Co6ZnGaPb4 (P6/mmm)

Co6ZnGaPb4 was modelled from Co3GaGe2 (P6/mmm; itself a constructed crystal) by replacing 50% of the Ga by Zn in an ordered pattern, then replacing Ge by Pb.

Structure relaxed by PBEsol in our DFT code. Relaxed separately: the machine-learned potential PET-OMat-S and GAM (VASP).

Computing times, on virtual CPUs of a shared AMD EPYC server
Method | k-points | One run
PBEsol (our DFT code) | 7×7×4 | 83 s on 1 CPU
GAM (VASP) | 7×7×4 | not given
r2SCAN (our DFT code) | 7×7×4 | 1.9 min on 1 CPU
HSE06 (our DFT code) | 7×7×4 | 87 s on 16 CPUs
HSE12s (our DFT code) | 7×7×4 | 2 min on 16 CPUs
PET-OMat-S | n/a | under 1 s on 1 CPU
PBEsol+DMFT (w2dynamics) | 8×8×4 | not given
One run is the wall time to compute the 12-atom cell from scratch, at fixed geometry with those k-points, plus any analysis of its bands, orbitals and charges, which differs between methods. DMFT's k-points and times are for primitive cells, which can have fewer atoms, and one run covers its bands and all the iterations of its loop.

GAM is a nonseparable gradient functional of the Minnesota family, made for molecules, including those with transition metals. The density of states is a broadened average over interpolated bands, and can be 20% or more from the value at the Fermi level itself. Bulk Co6ZnGaPb4 was computed with parallel spins. At its relaxed geometry under PBEsol, the lower of two antiparallel starts ends within 15 meV per magnetic atom, so the true order is left open. A review of the runs doubts the formation energy from HSE06 (our DFT code), as the reference from which the result counts may be unsound.

Formation energy (eV/atom): PBEsol gives 0.270, PET-OMat-S gives 0.265
Spin moment per atom (μB): PBEsol gives 0.31, GAM gives 0.71
Volume per atom (Å³): PBEsol gives 16.81, PET-OMat-S gives 17.69
Bulk modulus (GPa): PBEsol gives 120, PET-OMat-S gives 93
Density of states within 0.4 eV of E_F (states/eV per atom): PBEsol gives 1.16, GAM gives 1.23
Shear modulus (GPa): PBEsol gives 27, PET-OMat-S gives 16
Highest phonon at Γ (cm⁻¹): PBEsol gives 254, PET-OMat-S gives 234

It has no band gap in PBEsol, and the states at the Fermi level are mainly Co d. With 9×9×5 k-points in place of 7×7×4, PBEsol gives a spin moment per atom of 0.28 μB. Dynamical mean-field theory (PBEsol+DMFT in w2dynamics; U = 7.3 eV and J = 0.88 eV on Co d) describes the paramagnet at 600 K. Such results depend on U and J. The paramagnet is a Fermi liquid. It has a mass enhancement of 2.0 and no large unscreened d moment.

At 0 K, PBEsol finds no imaginary vibration at the zone centre. In PBEsol it is unstable against its elements.

The crystal is hexagonal (P6/mmm). Its primitive cell in extended XYZ format, in Å:
12
Lattice="5.1562 0 0 -2.5781 4.4654 0 0 0 8.7613" pbc="T T T"
Co 2.578 0 0
Co 2.578 0 4.381
Co 1.289 2.233 0
Co 1.289 2.233 4.381
Co -1.289 2.233 0
Co -1.289 2.233 4.381
Zn 0 0 0
Ga 0 0 4.381
Pb 0 2.977 2.193
Pb 0 2.977 6.569
Pb 2.578 1.488 2.193
Pb 2.578 1.488 6.569